Relaxed point defects in AlSiSe (R-3m)

Each is one defect in a periodic cell, named by the atoms that it adds and removes. Nearby atoms may have rearranged, and its site needn't be the most stable one. Unless it was free, the lattice is the bulk crystal's, which may come from another functional.

One interstitial Al atom (Al17Se16Si16, charge -2, atomic moments summing to 0.4 μB), loosely relaxed in r2SCAN+rVV10:
49
Lattice="1.9011 -9.8786 0 -9.5057 -3.2929 0 0 -4.3905 -11.2196" pbc="T T T"
Se -7.448 -15.376 -9.762
Se -2.01 -12.104 -9.685
Se 0.03 -8.647 -9.656
Se -7.505 -8.784 -9.557
Se -3.661 -15.371 -9.517
Se -5.758 -12.142 -9.387
Se -3.65 -8.79 -9.404
Se -1.833 -5.304 -9.374
Al -7.541 -6.573 -8.537
Al -3.792 -13.158 -8.418
Al -1.586 -10.034 -8.436
Al -5.606 -9.88 -8.437
Al -3.631 -6.584 -8.369
Al 0.061 -6.518 -8.449
Al -8.125 -13.5 -8.314
Al -0.044 -12.716 -8.343
Si -7.592 -6.556 -6.143
Si -3.771 -13.188 -5.99
Si -5.666 -9.883 -6.009
Si -1.805 -9.905 -6
Si 0.047 -6.57 -6.016
Si -7.62 -13.204 -5.946
Si -3.778 -6.583 -5.949
Si -1.917 -3.26 -5.941
Si -5.719 -7.673 -5.26
Si 0.042 -4.352 -5.269
Si -5.687 -14.289 -5.21
Si -7.57 -10.982 -5.206
Si -3.739 -10.976 -5.24
Si -1.843 -7.699 -5.217
Si -3.793 -4.395 -5.128
Si 0.029 -10.99 -5.031
Al -6.291 -7.327 -2.927
Al 0.395 -4.054 -2.861
Al -7.565 -11.019 -2.775
Al -3.751 -10.959 -2.826
Al -1.843 -7.591 -2.79
Al -7.59 -4.902 -2.805
Al -3.744 -4.386 -2.699
Al -0.001 -10.948 -2.624
Se -3.85 -8.719 -1.892
Se -5.631 -12.128 -1.791
Se -1.715 -5.383 -1.822
Se 0.012 -8.723 -1.638
Se -3.816 -2.176 -1.609
Se -7.562 -8.907 -1.529
Se -5.567 -5.454 -1.493
Se -0.07 -2.093 -1.436
Al -5.542 -9.872 -0.098

One interstitial Si atom (Al16Se16Si17, charge +2), loosely relaxed in r2SCAN+rVV10:
49
Lattice="1.9011 -9.8786 0 -9.5057 -3.2929 0 0 -4.3905 -11.2196" pbc="T T T"
Se -7.698 -15.339 -9.647
Se -3.799 -15.346 -9.637
Se -5.751 -12.087 -9.559
Se -1.957 -12.081 -9.571
Se -7.647 -8.849 -9.638
Se -3.851 -8.787 -9.559
Se -0.056 -8.79 -9.567
Se -1.941 -5.496 -9.56
Al -7.652 -6.594 -8.837
Al -7.655 -13.17 -8.482
Al -3.845 -13.179 -8.479
Al -0.055 -13.179 -8.491
Al -5.737 -9.892 -8.481
Al -1.946 -9.894 -8.471
Al -3.84 -6.601 -8.483
Al -0.046 -6.602 -8.481
Si -7.655 -6.61 -6.372
Si -7.7 -13.206 -6.036
Si -3.799 -13.195 -6.036
Si -5.773 -9.942 -6.039
Si -1.954 -9.899 -6.04
Si -0.02 -6.651 -6.037
Si -3.82 -6.561 -6.041
Si -1.958 -3.262 -6.045
Si -5.748 -14.267 -5.263
Si -5.713 -7.724 -5.294
Si -0.069 -4.428 -5.27
Si -7.643 -11.029 -5.176
Si -3.848 -10.999 -5.212
Si -0.07 -10.986 -5.173
Si -1.948 -7.71 -5.213
Si -3.815 -4.399 -5.179
Si -7.634 -6.628 -4.086
Al -3.83 -11.022 -2.781
Al -1.924 -7.713 -2.781
Al -7.659 -11.043 -2.742
Al -0.064 -10.994 -2.739
Al -5.741 -7.719 -2.697
Al -7.647 -4.445 -2.685
Al -3.81 -4.397 -2.747
Al -0.017 -4.412 -2.681
Se -5.728 -12.119 -1.683
Se -3.827 -8.818 -1.707
Se -1.917 -5.527 -1.677
Se -3.845 -2.223 -1.65
Se -7.631 -8.875 -1.617
Se -0.051 -8.813 -1.648
Se -5.684 -5.502 -1.635
Se -0.084 -2.203 -1.609

One interstitial Si atom (Al16Se16Si17, charge +4), relaxed in r2SCAN+rVV10:
49
Lattice="1.9011 -9.8786 0 -9.5057 -3.2929 0 0 -4.3905 -11.2196" pbc="T T T"
Si -3.763 -13.173 -10.865
Se -7.558 -8.735 -9.655
Se -7.646 -15.372 -9.631
Se 0.03 -8.783 -9.64
Se -3.785 -8.722 -9.6
Se -1.867 -5.485 -9.627
Se -3.805 -15.218 -9.273
Se -5.588 -12.126 -9.317
Se -2.009 -12.127 -9.267
Al -5.684 -9.741 -8.47
Al -1.878 -9.742 -8.472
Al -7.724 -6.612 -8.467
Al -3.677 -6.573 -8.456
Al 0.068 -6.58 -8.548
Al 0.086 -13.257 -8.436
Al -7.7 -13.247 -8.448
Al -3.818 -13.14 -7.914
Si 0.026 -6.571 -6.112
Si -7.628 -13.16 -6.012
Si -5.763 -9.906 -6.034
Si -1.857 -9.901 -6.031
Si -7.652 -6.582 -6.015
Si -3.806 -6.591 -6.003
Si -1.889 -3.291 -5.992
Si -3.816 -13.216 -5.561
Si -3.81 -10.911 -5.313
Si -5.725 -7.689 -5.349
Si -1.863 -7.683 -5.341
Si -7.648 -10.984 -5.218
Si 0.011 -10.993 -5.197
Si -3.725 -4.433 -5.153
Si -0.011 -4.425 -5.204
Si -5.807 -14.307 -5.145
Al -3.825 -11.163 -2.888
Al -5.884 -7.627 -2.915
Al -1.749 -7.629 -2.907
Al -7.629 -10.985 -2.776
Al -0.019 -10.999 -2.757
Al -3.778 -4.463 -2.71
Al -7.7 -4.433 -2.691
Al -0.031 -4.413 -2.743
Se -3.828 -8.786 -2.172
Se -5.716 -12.079 -1.698
Se -7.601 -8.791 -1.683
Se -0.025 -8.8 -1.673
Se -5.738 -5.536 -1.71
Se -3.843 -2.227 -1.704
Se -1.891 -5.569 -1.632
Se -0.068 -2.244 -1.616

One interstitial Si atom (Al16Se16Si17, charge -2), relaxed in r2SCAN+rVV10:
49
Lattice="1.9011 -9.8786 0 -9.5057 -3.2929 0 0 -4.3905 -11.2196" pbc="T T T"
Se 0.74 -9.032 -11.07
Se -3.935 -8.758 -9.583
Se -1.947 -5.371 -9.554
Se -7.611 -15.412 -9.503
Se -5.676 -12.065 -9.511
Se -1.937 -12.086 -9.477
Se -7.658 -8.715 -9.473
Se -3.879 -15.351 -9.417
Si -0.163 -8.661 -9.023
Al -7.663 -13.163 -8.5
Al -3.783 -6.569 -8.504
Al -3.827 -13.135 -8.381
Al -0.009 -13.129 -8.363
Al -5.774 -9.877 -8.445
Al -2.075 -9.883 -8.42
Al -7.678 -6.588 -8.303
Al -0.07 -6.415 -8.3
Si -7.555 -13.246 -6.078
Si -3.769 -6.566 -6.093
Si -3.82 -13.159 -5.961
Si -5.717 -9.891 -6.015
Si -1.988 -9.883 -6
Si -7.657 -6.608 -5.857
Si -0.011 -6.469 -5.865
Si -1.861 -3.307 -5.914
Si -7.624 -11.047 -5.312
Si -0.021 -10.941 -5.272
Si -5.645 -7.668 -5.282
Si -1.91 -7.678 -5.217
Si -3.811 -4.398 -5.215
Si -5.687 -14.276 -5.121
Si -3.847 -10.978 -5.129
Si -0.018 -4.354 -4.846
Al -7.526 -11.181 -2.926
Al -0.028 -10.899 -2.862
Al -5.496 -7.676 -2.889
Al -1.894 -7.677 -2.8
Al -3.859 -4.436 -2.792
Al -3.834 -10.995 -2.719
Al -7.589 -4.423 -2.721
Al 0.025 -4.378 -2.319
Se -7.327 -8.955 -2.155
Se 0.017 -8.733 -1.711
Se -3.788 -2.216 -1.728
Se -0.074 -1.999 -1.67
Se -5.677 -12.134 -1.609
Se -3.723 -8.807 -1.64
Se -5.714 -5.568 -1.638
Se -2.046 -5.555 -1.645

One interstitial Si atom (Al16Se16Si17, charge -4), loosely relaxed in r2SCAN+rVV10:
49
Lattice="1.9011 -9.8786 0 -9.5057 -3.2929 0 0 -4.3905 -11.2196" pbc="T T T"
Se -1.385 -11.802 -10.214
Se -3.759 -15.663 -9.842
Se -5.897 -12.019 -9.835
Se -7.672 -15.526 -9.546
Se -3.781 -8.87 -9.515
Se -1.912 -5.54 -9.482
Se -7.617 -8.765 -9.348
Se -0.038 -8.809 -9.287
Al -7.48 -13.335 -8.514
Al -0.376 -13.166 -8.487
Al -5.667 -10.012 -8.505
Al -3.849 -6.618 -8.5
Al -2.019 -10.245 -8.44
Al 0.009 -6.605 -8.35
Al -7.57 -6.345 -8.417
Al -4.677 -13.712 -8.318
Si -2.729 -12.559 -7.761
Si -7.551 -13.212 -6.059
Si -1.829 -3.318 -6.059
Si -5.633 -9.93 -6.046
Si -1.86 -9.847 -5.994
Si -7.543 -6.577 -5.979
Si -3.777 -6.579 -6.035
Si 0.034 -6.542 -5.916
Si -3.705 -13.117 -5.64
Si -5.667 -14.27 -5.165
Si -7.549 -11.011 -5.241
Si 0.042 -11.002 -5.231
Si -5.646 -7.723 -5.212
Si -1.87 -7.652 -5.145
Si -3.668 -4.424 -5.127
Si 0.062 -4.349 -5.115
Si -3.735 -10.883 -5.048
Al -7.53 -10.988 -2.826
Al 0.068 -11.004 -2.826
Al -5.634 -7.698 -2.774
Al -7.584 -4.372 -2.761
Al -3.757 -10.884 -2.671
Al -1.88 -7.602 -2.722
Al -3.703 -4.379 -2.749
Al 0.045 -4.351 -2.711
Se 0.072 -8.789 -1.763
Se -7.54 -8.812 -1.67
Se -5.663 -5.479 -1.697
Se -3.737 -2.167 -1.653
Se -5.665 -12.058 -1.643
Se -1.831 -5.417 -1.56
Se 0.036 -2.177 -1.574
Se -3.749 -8.691 -1.537

One interstitial Si atom (Al16Se16Si17, charge +1, atomic moments summing to 0.3 μB), loosely relaxed in r2SCAN+rVV10:
49
Lattice="1.9011 -9.8786 0 -9.5057 -3.2929 0 0 -4.3905 -11.2196" pbc="T T T"
Se -7.684 -15.337 -9.66
Se -3.794 -15.32 -9.674
Se -7.664 -8.847 -9.661
Se -5.745 -12.075 -9.553
Se -1.932 -12.06 -9.568
Se -3.859 -8.775 -9.555
Se -0.05 -8.794 -9.573
Se -1.947 -5.488 -9.559
Al -7.626 -6.594 -8.821
Al -7.646 -13.177 -8.479
Al -3.828 -13.161 -8.488
Al -0.031 -13.171 -8.48
Al -5.758 -9.87 -8.478
Al -1.944 -9.878 -8.459
Al -3.866 -6.582 -8.478
Al -0.055 -6.604 -8.485
Si -7.658 -6.612 -6.405
Si -7.692 -13.203 -6.033
Si -3.808 -13.179 -6.044
Si -5.787 -9.909 -6.038
Si -1.963 -9.888 -6.027
Si -3.862 -6.567 -6.037
Si -0.048 -6.645 -6.043
Si -1.952 -3.268 -6.035
Si -5.744 -14.277 -5.272
Si -0.059 -4.424 -5.265
Si -7.656 -11.015 -5.19
Si -3.865 -10.984 -5.212
Si -0.069 -10.983 -5.18
Si -5.727 -7.719 -5.22
Si -1.975 -7.699 -5.205
Si -3.826 -4.399 -5.189
Si -7.689 -6.589 -4.11
Al -7.646 -11.036 -2.753
Al -3.828 -11.01 -2.771
Al -1.948 -7.731 -2.762
Al -3.812 -4.428 -2.752
Al -0.051 -11.012 -2.746
Al -5.694 -7.754 -2.715
Al -7.624 -4.471 -2.703
Al -0.011 -4.447 -2.706
Se -5.721 -12.135 -1.693
Se -0.038 -8.823 -1.667
Se -1.923 -5.545 -1.662
Se -3.838 -2.243 -1.668
Se -7.614 -8.88 -1.613
Se -3.797 -8.854 -1.609
Se -5.672 -5.53 -1.622
Se -0.084 -2.22 -1.615

One interstitial Si atom (Al16Se16Si17, charge +3, atomic moments summing to 0.5 μB), relaxed in r2SCAN+rVV10:
49
Lattice="1.9011 -9.8786 0 -9.5057 -3.2929 0 0 -4.3905 -11.2196" pbc="T T T"
Si -3.739 -13.178 -10.949
Se -7.651 -15.359 -9.63
Se 0.022 -8.775 -9.605
Se -7.567 -8.74 -9.637
Se -3.779 -8.732 -9.579
Se -1.875 -5.476 -9.605
Se -5.619 -12.112 -9.388
Se -3.808 -15.285 -9.345
Se -1.961 -12.094 -9.302
Al -5.687 -9.761 -8.461
Al -7.729 -6.604 -8.465
Al 0.059 -6.569 -8.527
Al -7.681 -13.232 -8.437
Al 0.082 -13.238 -8.416
Al -1.878 -9.751 -8.432
Al -3.691 -6.577 -8.436
Al -3.813 -13.169 -8.045
Si 0.025 -6.567 -6.093
Si -7.616 -13.173 -6
Si -5.747 -9.907 -6.03
Si -1.871 -9.899 -6.003
Si -7.669 -6.573 -6.03
Si -3.804 -6.584 -5.998
Si -1.894 -3.302 -5.978
Si -3.817 -13.226 -5.697
Si -5.74 -7.68 -5.352
Si -3.812 -10.946 -5.278
Si -1.863 -7.678 -5.317
Si -7.639 -10.987 -5.217
Si 0.011 -10.996 -5.19
Si -0.01 -4.422 -5.183
Si -5.783 -14.307 -5.125
Si -3.747 -4.426 -5.134
Al -3.825 -11.167 -2.876
Al -5.904 -7.606 -2.931
Al -1.737 -7.61 -2.898
Al -7.621 -10.99 -2.776
Al -0.017 -11.005 -2.752
Al -3.788 -4.458 -2.701
Al -7.691 -4.434 -2.686
Al -0.03 -4.415 -2.727
Se -3.837 -8.768 -2.233
Se -5.715 -12.082 -1.673
Se -7.596 -8.796 -1.674
Se -0.022 -8.801 -1.666
Se -5.738 -5.54 -1.678
Se -3.84 -2.221 -1.675
Se -1.896 -5.56 -1.607
Se -0.063 -2.245 -1.601

One interstitial Si atom (Al16Se16Si17, charge -1, atomic moments summing to 0.5 μB), loosely relaxed in r2SCAN+rVV10:
49
Lattice="1.9011 -9.8786 0 -9.5057 -3.2929 0 0 -4.3905 -11.2196" pbc="T T T"
Se 0.704 -8.482 -10.972
Se -3.908 -8.764 -9.592
Se -7.597 -15.391 -9.544
Se -3.845 -15.367 -9.456
Se -5.628 -12.071 -9.53
Se -1.904 -12.125 -9.518
Se -7.642 -8.723 -9.478
Se -1.902 -5.446 -9.525
Si -0.144 -8.713 -8.929
Al -7.561 -13.17 -8.502
Al -5.75 -9.874 -8.45
Al -3.784 -6.588 -8.469
Al -3.783 -13.17 -8.397
Al 0.021 -13.163 -8.395
Al -2.101 -9.949 -8.434
Al -7.644 -6.579 -8.347
Al -0.006 -6.424 -8.254
Si -7.595 -13.215 -6.058
Si -3.799 -6.584 -6.051
Si -3.807 -13.165 -5.976
Si -5.723 -9.895 -6.019
Si -2.003 -9.896 -6.012
Si -7.657 -6.602 -5.905
Si -1.881 -3.32 -5.947
Si -0.025 -6.484 -5.844
Si -7.626 -11.023 -5.275
Si -0.041 -10.96 -5.297
Si -5.699 -14.27 -5.178
Si -5.688 -7.687 -5.248
Si -1.925 -7.695 -5.211
Si -3.812 -4.409 -5.198
Si -3.855 -10.99 -5.134
Si -0.021 -4.344 -4.924
Al -7.55 -11.151 -2.879
Al -0.069 -10.917 -2.884
Al -5.602 -7.727 -2.841
Al -1.907 -7.696 -2.792
Al -7.574 -4.392 -2.769
Al -3.826 -4.438 -2.77
Al -3.833 -11.009 -2.721
Al 0.009 -4.391 -2.454
Se -7.43 -8.968 -1.914
Se -0.066 -2.019 -1.768
Se -0.001 -8.777 -1.709
Se -5.72 -5.563 -1.671
Se -3.789 -2.221 -1.708
Se -5.685 -12.132 -1.61
Se -3.76 -8.816 -1.649
Se -1.984 -5.558 -1.621

One interstitial Si atom (Al16Se16Si17, charge -3, atomic moments summing to 0.3 μB), loosely relaxed in r2SCAN+rVV10:
49
Lattice="1.9011 -9.8786 0 -9.5057 -3.2929 0 0 -4.3905 -11.2196" pbc="T T T"
Se -1.407 -11.795 -10.225
Se -3.786 -15.561 -9.695
Se -5.815 -12.048 -9.716
Se -7.588 -15.441 -9.544
Se -3.772 -8.816 -9.54
Se -1.887 -5.52 -9.514
Se -7.607 -8.761 -9.377
Se 0.02 -8.763 -9.348
Al -0.162 -13.142 -8.522
Al -1.931 -10.086 -8.465
Al -5.639 -9.959 -8.48
Al -3.803 -6.595 -8.462
Al -7.499 -13.264 -8.447
Al -7.571 -6.451 -8.376
Al -4.487 -13.611 -8.258
Al 0.009 -6.578 -8.34
Si -2.469 -12.442 -8.005
Si -1.831 -3.319 -6.073
Si -7.563 -13.21 -5.996
Si -5.658 -9.909 -6.038
Si -1.875 -9.841 -6.016
Si -3.775 -6.587 -6.012
Si -7.586 -6.571 -5.932
Si 0.01 -6.557 -5.904
Si -3.857 -13.207 -5.811
Si -7.563 -10.998 -5.219
Si -3.756 -10.966 -5.181
Si 0.012 -11.006 -5.236
Si -5.668 -7.711 -5.205
Si -3.744 -4.382 -5.241
Si -1.886 -7.668 -5.117
Si 0.032 -4.373 -5.085
Si -5.738 -14.305 -5.023
Al -7.548 -10.993 -2.797
Al -3.776 -10.966 -2.775
Al 0.043 -11.038 -2.818
Al -5.671 -7.722 -2.766
Al -3.754 -4.381 -2.829
Al -1.895 -7.645 -2.706
Al 0.031 -4.385 -2.683
Al -7.644 -4.431 -2.638
Se 0.06 -8.82 -1.751
Se -5.661 -5.512 -1.682
Se -3.778 -2.203 -1.681
Se -5.669 -12.071 -1.637
Se -7.557 -8.827 -1.621
Se -3.78 -8.783 -1.606
Se -1.899 -5.448 -1.607
Se -0.031 -2.226 -1.51

One interstitial Se atom (Al16Se17Si16, charge +2), loosely relaxed in r2SCAN+rVV10:
49
Lattice="1.9011 -9.8786 0 -9.5057 -3.2929 0 0 -4.3905 -11.2196" pbc="T T T"
Se -1.977 -12.31 -9.877
Se -4.038 -8.701 -9.773
Se -7.66 -15.399 -9.581
Se -0.008 -8.784 -9.629
Se -3.886 -15.457 -9.544
Se -5.776 -12.126 -9.513
Se -7.731 -8.831 -9.549
Se -1.971 -5.502 -9.541
Al -2.073 -9.942 -9.348
Al -3.855 -13.259 -8.51
Al -0.068 -13.152 -8.482
Al -5.8 -9.903 -8.533
Al -3.846 -6.614 -8.46
Al -7.694 -13.253 -8.444
Al -7.692 -6.651 -8.45
Al -0.111 -6.626 -8.437
Se -2.142 -10.752 -7.055
Si -5.808 -9.813 -6.091
Si -3.868 -13.39 -6.037
Si -7.655 -13.19 -6.006
Si -7.689 -6.678 -6.026
Si -3.829 -6.634 -6.01
Si -0.046 -6.639 -6.002
Si -1.926 -3.293 -6.006
Si -3.949 -11.108 -5.587
Si -5.798 -14.393 -5.207
Si -7.627 -10.998 -5.223
Si -5.742 -7.674 -5.191
Si -0.061 -4.455 -5.151
Si -3.787 -4.434 -5.182
Si -1.767 -9.841 -4.98
Si -1.935 -7.538 -4.974
Si 0.219 -11.128 -4.866
Al -3.469 -10.876 -2.957
Al -7.515 -10.956 -2.809
Al -5.664 -7.711 -2.77
Al -7.512 -4.453 -2.789
Al -3.734 -4.412 -2.738
Al 0.083 -4.384 -2.69
Al -1.803 -7.586 -2.557
Al 0.252 -11.061 -2.48
Se -5.445 -12.009 -2.014
Se -3.735 -8.816 -1.717
Se -5.619 -5.53 -1.679
Se -3.717 -2.199 -1.664
Se -7.519 -8.822 -1.647
Se 0.156 -8.773 -1.621
Se -1.839 -5.404 -1.501
Se 0.242 -2.253 -1.456

One interstitial Se atom (Al16Se17Si16, charge +4), relaxed in r2SCAN+rVV10:
49
Lattice="1.9011 -9.8786 0 -9.5057 -3.2929 0 0 -4.3905 -11.2196" pbc="T T T"
Se -1.916 -11.828 -10.092
Se -3.806 -15.502 -9.688
Se -1.883 -5.619 -9.672
Se -7.566 -8.83 -9.557
Se -3.803 -8.798 -9.567
Se 0.023 -8.785 -9.567
Se -7.602 -15.389 -9.513
Se -5.732 -12.099 -9.494
Al -0.151 -13.209 -9.172
Al -3.679 -13.216 -9.137
Al -1.889 -9.858 -8.51
Al -7.596 -6.662 -8.482
Al -3.796 -6.608 -8.495
Al 0.055 -6.607 -8.469
Al -7.653 -13.198 -8.421
Al -5.655 -9.883 -8.424
Se -1.96 -13.117 -7.241
Si -7.601 -13.167 -5.998
Si -5.713 -9.931 -5.995
Si -1.889 -9.94 -6.04
Si -3.775 -6.741 -6.046
Si 0.008 -6.682 -6.034
Si -7.504 -6.63 -6.049
Si -3.822 -13.121 -5.358
Si -1.79 -3.274 -5.403
Si 0.12 -4.486 -5.3
Si -5.743 -14.342 -5.23
Si -7.595 -11.001 -5.154
Si -5.668 -7.758 -5.156
Si -1.868 -7.761 -5.192
Si -3.732 -4.586 -5.182
Si 0.008 -10.886 -5.08
Si -3.789 -10.852 -5.038
Al -1.942 -7.721 -2.758
Al -0.007 -4.334 -2.804
Al -7.628 -10.941 -2.728
Al -5.731 -7.671 -2.732
Al -7.62 -4.324 -2.732
Al -3.862 -10.903 -2.6
Al 0.006 -10.91 -2.64
Al -3.869 -4.285 -2.564
Se -1.935 -5.456 -1.788
Se -7.656 -8.734 -1.683
Se -5.744 -5.453 -1.669
Se 0.015 -2.181 -1.675
Se -5.753 -12.053 -1.608
Se -3.845 -8.715 -1.576
Se -0.018 -8.725 -1.609
Se -3.817 -2.121 -1.589

One interstitial Se atom (Al16Se17Si16, charge -2), loosely relaxed in r2SCAN+rVV10:
49
Lattice="1.9011 -9.8786 0 -9.5057 -3.2929 0 0 -4.3905 -11.2196" pbc="T T T"
Se -2.451 -11.742 -10.079
Se -7.407 -15.284 -9.822
Se -1.866 -5.7 -9.795
Se -7.521 -8.835 -9.627
Se -3.752 -15.316 -9.512
Se -0.018 -8.851 -9.502
Se -5.821 -12.091 -9.387
Se -3.844 -8.676 -9.378
Al -3.686 -13.074 -8.529
Al -1.925 -10.025 -8.513
Al -7.633 -6.621 -8.533
Al 0.024 -6.55 -8.513
Al -7.689 -13.306 -8.44
Al -5.71 -9.881 -8.408
Al -3.738 -6.446 -8.435
Al -0.803 -3.919 -8.32
Se -0.87 -12.69 -7.694
Si -3.839 -13.171 -6.051
Si -7.623 -6.581 -6.088
Si -0.034 -6.612 -6.062
Si -7.683 -13.242 -5.978
Si -5.755 -9.881 -5.973
Si -1.943 -9.888 -6.027
Si -3.81 -6.533 -5.979
Si -2.032 -3.255 -5.545
Si -0.001 -4.409 -5.292
Si -5.729 -14.289 -5.216
Si -7.655 -11.017 -5.2
Si -3.838 -10.991 -5.202
Si -5.73 -7.666 -5.211
Si -1.93 -7.692 -5.196
Si -0.08 -10.88 -4.978
Si -3.963 -4.419 -4.995
Al -7.67 -11.009 -2.766
Al -3.85 -11.009 -2.787
Al -5.762 -7.689 -2.782
Al -1.951 -7.685 -2.758
Al -7.642 -4.443 -2.784
Al -0.02 -4.402 -2.846
Al -0.075 -10.92 -2.587
Al -3.938 -4.418 -2.612
Se -5.743 -12.121 -1.693
Se -7.653 -8.807 -1.679
Se -3.87 -8.819 -1.7
Se -1.937 -5.464 -1.701
Se -0.035 -2.227 -1.666
Se -3.896 -2.195 -1.574
Se -0.057 -8.716 -1.545
Se -5.815 -5.558 -1.546

One interstitial Se atom (Al16Se17Si16, charge -4), loosely relaxed in r2SCAN+rVV10:
49
Lattice="1.9011 -9.8786 0 -9.5057 -3.2929 0 0 -4.3905 -11.2196" pbc="T T T"
Se -1.937 -12.584 -10.714
Se -7.58 -15.322 -9.575
Se -5.681 -12.055 -9.569
Se -3.873 -8.815 -9.616
Se 0.09 -8.809 -9.577
Se -1.862 -5.42 -9.628
Se -7.763 -8.85 -9.271
Se -5.598 -5.619 -9.31
Al -0.215 -13.012 -8.764
Al -3.579 -13.101 -8.721
Al -7.57 -13.153 -8.464
Al -5.704 -9.864 -8.479
Al -7.612 -6.596 -8.415
Al -3.383 -6.794 -8.276
Al -0.439 -6.803 -8.219
Al -1.907 -9.043 -8.043
Se -1.914 -11.531 -7.837
Si -3.84 -13.198 -6.164
Si -1.879 -3.319 -6.188
Si -5.666 -9.881 -6.052
Si -7.603 -13.179 -6.014
Si -7.666 -6.577 -5.995
Si -3.701 -6.623 -5.824
Si -0.091 -6.64 -5.777
Si -1.895 -9.732 -5.632
Si -5.724 -7.673 -5.268
Si -3.804 -4.347 -5.271
Si -5.699 -14.266 -5.191
Si -7.562 -10.975 -5.224
Si -3.807 -11.037 -5.212
Si 0.025 -11.038 -5.214
Si -0.042 -4.388 -5.157
Si -1.906 -7.631 -4.591
Al -5.833 -7.73 -2.873
Al -3.787 -4.344 -2.85
Al -3.844 -11.057 -2.823
Al 0.101 -11.072 -2.817
Al -7.473 -11.037 -2.819
Al -7.613 -4.425 -2.772
Al -0.056 -4.419 -2.752
Al -1.924 -7.761 -2.067
Se -5.68 -5.533 -1.753
Se -4.097 -8.924 -1.731
Se 0.263 -8.925 -1.731
Se -7.669 -8.846 -1.681
Se -3.789 -2.159 -1.701
Se -5.651 -12.162 -1.595
Se 0.069 -2.26 -1.601
Se -1.959 -5.307 -1.54

One interstitial Se atom (Al16Se17Si16, charge -1, atomic moments summing to 0.4 μB), loosely relaxed in r2SCAN+rVV10:
49
Lattice="1.9011 -9.8786 0 -9.5057 -3.2929 0 0 -4.3905 -11.2196" pbc="T T T"
Se -2.46 -11.752 -10.076
Se -7.376 -15.347 -9.767
Se -1.803 -5.7 -9.738
Se -3.7 -15.299 -9.551
Se -7.562 -8.819 -9.557
Se -0.014 -8.919 -9.548
Se -5.847 -12.102 -9.415
Se -3.85 -8.665 -9.401
Al -3.727 -13.06 -8.54
Al -1.954 -10.025 -8.52
Al 0.038 -6.707 -8.515
Al -7.499 -6.57 -8.532
Al -7.687 -13.319 -8.412
Al -5.701 -9.893 -8.409
Al -3.73 -6.456 -8.407
Al -0.884 -3.871 -8.394
Se -0.885 -12.672 -7.685
Si -3.843 -13.169 -6.06
Si -7.623 -6.568 -6.09
Si -0.045 -6.62 -6.067
Si -7.685 -13.24 -5.964
Si -5.742 -9.887 -5.977
Si -1.943 -9.885 -6.035
Si -3.811 -6.53 -5.963
Si -2.034 -3.251 -5.538
Si -0.003 -4.41 -5.292
Si -5.728 -14.282 -5.209
Si -7.655 -11.009 -5.215
Si -3.828 -10.993 -5.202
Si -5.736 -7.667 -5.226
Si -1.932 -7.696 -5.188
Si -0.086 -10.874 -4.974
Si -3.97 -4.412 -4.992
Al -7.677 -11.002 -2.777
Al -3.845 -11.003 -2.785
Al -5.773 -7.676 -2.789
Al -7.634 -4.432 -2.774
Al -0.032 -4.394 -2.843
Al -1.947 -7.687 -2.75
Al -0.082 -10.908 -2.581
Al -3.948 -4.404 -2.602
Se -5.751 -12.105 -1.705
Se -7.661 -8.799 -1.698
Se -3.879 -8.805 -1.719
Se -1.939 -5.459 -1.713
Se -0.036 -2.225 -1.68
Se -3.895 -2.186 -1.56
Se -0.05 -8.706 -1.536
Se -5.819 -5.554 -1.539

One interstitial Se atom (Al16Se17Si16, charge -3, atomic moments summing to 0.3 μB), relaxed in r2SCAN+rVV10:
49
Lattice="1.9011 -9.8786 0 -9.5057 -3.2929 0 0 -4.3905 -11.2196" pbc="T T T"
Se -1.928 -12.732 -10.683
Se -7.598 -15.32 -9.594
Se -5.694 -12.044 -9.586
Se -3.84 -8.762 -9.578
Se 0.066 -8.753 -9.538
Se -1.873 -5.508 -9.535
Se -3.77 -15.48 -9.36
Se -7.713 -8.823 -9.333
Al -0.213 -13.032 -8.756
Al -3.584 -13.067 -8.731
Al -7.575 -13.159 -8.453
Al -5.676 -9.88 -8.459
Al -7.66 -6.58 -8.399
Al -3.642 -6.673 -8.316
Al -0.189 -6.69 -8.252
Al -1.901 -9.093 -8.046
Se -1.9 -11.517 -7.844
Si -3.83 -13.203 -6.173
Si -1.874 -3.319 -6.182
Si -7.601 -13.186 -6.01
Si -5.667 -9.885 -6.037
Si -7.671 -6.588 -5.985
Si -3.702 -6.627 -5.849
Si -0.086 -6.645 -5.795
Si -1.894 -9.728 -5.645
Si -5.722 -7.676 -5.264
Si -3.797 -4.354 -5.273
Si -5.691 -14.271 -5.203
Si -7.563 -10.982 -5.221
Si -3.799 -11.04 -5.215
Si 0.023 -11.037 -5.212
Si -0.048 -4.398 -5.148
Si -1.906 -7.626 -4.626
Al -5.819 -7.721 -2.863
Al -3.833 -11.063 -2.818
Al 0.091 -11.07 -2.808
Al -7.482 -11.037 -2.813
Al -7.609 -4.432 -2.781
Al -3.781 -4.365 -2.841
Al -0.061 -4.438 -2.736
Al -1.921 -7.756 -2.102
Se -4.074 -8.917 -1.728
Se 0.245 -8.916 -1.719
Se -7.655 -8.846 -1.684
Se -5.681 -5.53 -1.74
Se -3.786 -2.18 -1.695
Se -5.654 -12.164 -1.61
Se 0.063 -2.263 -1.612
Se -1.959 -5.339 -1.502
